Relaxed surfaces of AlTi4N3 (P63/mmc)

Miller indices refer to the conventional cell with roughly a = 3.0 Å, c = 23.4 Å. A slab's termination, or an adsorbate's site, needn't be the most stable one. Unless it was free, the lattice is the bulk crystal's, which may come from another functional.

A (0001) slab with Al beyond the crystal's formula (Al3N6Ti8), relaxed in r2SCAN:
17
Lattice="2.9799 0 0 -1.4899 2.5806 0 0 0 38.105" pbc="T T F"
Al 1.49 0.86 7.349
Ti 0 0 9.579
N 0 1.72 10.735
Ti 1.49 0.86 11.939
N 0 0 13.194
Ti 0 1.72 14.457
N 1.49 0.86 15.663
Ti 0 0 16.809
Al 0 1.72 19.052
Ti 0 0 21.296
N 1.49 0.86 22.442
Ti 0 1.72 23.648
N 0 0 24.911
Ti 1.49 0.86 26.166
N 0 1.72 27.37
Ti 0 0 28.526
Al 1.49 0.86 30.756

A (0001) slab with Al4N2Ti4 beyond the crystal's formula (Al8N14Ti20), relaxed in r2SCAN:
42
Lattice="2.9799 0 0 0 5.1613 0 0 0 49.8075" pbc="T T F"
Al 2.839 1.637 9.81
Al 1.349 4.217 9.81
Ti 1.349 0.777 12.007
Ti 2.839 3.357 12.007
N 1.349 2.497 13.183
N 2.839 5.078 13.183
Ti 2.839 1.637 14.425
Ti 1.349 4.218 14.425
N 1.349 0.777 15.657
N 2.839 3.358 15.657
Ti 1.349 2.498 16.818
Ti 2.839 5.078 16.818
Al 2.839 1.638 19.045
Al 1.349 4.219 19.045
Ti 1.35 2.499 21.288
Ti 2.84 5.08 21.288
N 1.349 0.779 22.438
N 2.839 3.359 22.438
Ti 2.839 1.639 23.641
Ti 1.349 4.22 23.641
N 1.349 2.499 24.901
N 2.839 5.08 24.901
Ti 1.348 0.779 26.161
Ti 2.838 3.36 26.161
N 2.838 1.639 27.365
N 1.348 4.22 27.365
Ti 1.348 2.5 28.514
Ti 2.838 5.08 28.514
Al 1.347 0.779 30.757
Al 2.837 3.359 30.757
Ti 1.346 2.499 32.983
Ti 2.836 5.08 32.983
N 2.836 1.639 34.145
N 1.346 4.22 34.145
Ti 1.346 0.779 35.379
Ti 2.836 3.359 35.379
N 1.346 2.499 36.612
N 2.836 5.08 36.612
Ti 2.835 1.639 37.806
Ti 1.345 4.22 37.806
Al 1.345 2.499 40.042
Al 2.835 5.08 40.042

A (0001) slab with AlN2Ti4 beyond the crystal's formula (Al3N8Ti12), relaxed in r2SCAN:
23
Lattice="2.9799 0 0 -1.4899 2.5806 0 0 0 47.2853" pbc="T T F"
Ti 1.49 0.86 7.39
N 0 1.72 8.516
Ti 0 0 9.681
Al 1.49 0.86 11.93
Ti 0 0 14.165
N 0 1.72 15.316
Ti 1.49 0.86 16.521
N 0 0 17.783
Ti 0 1.72 19.043
N 1.49 0.86 20.247
Ti 0 0 21.399
Al 0 1.72 23.643
Ti 0 0 25.886
N 1.49 0.86 27.038
Ti 0 1.72 28.243
N 0 0 29.502
Ti 1.49 0.86 30.764
N 0 1.72 31.97
Ti 0 0 33.12
Al 1.49 0.86 35.356
Ti 0 0 37.604
N 0 1.72 38.769
Ti 1.49 0.86 39.896
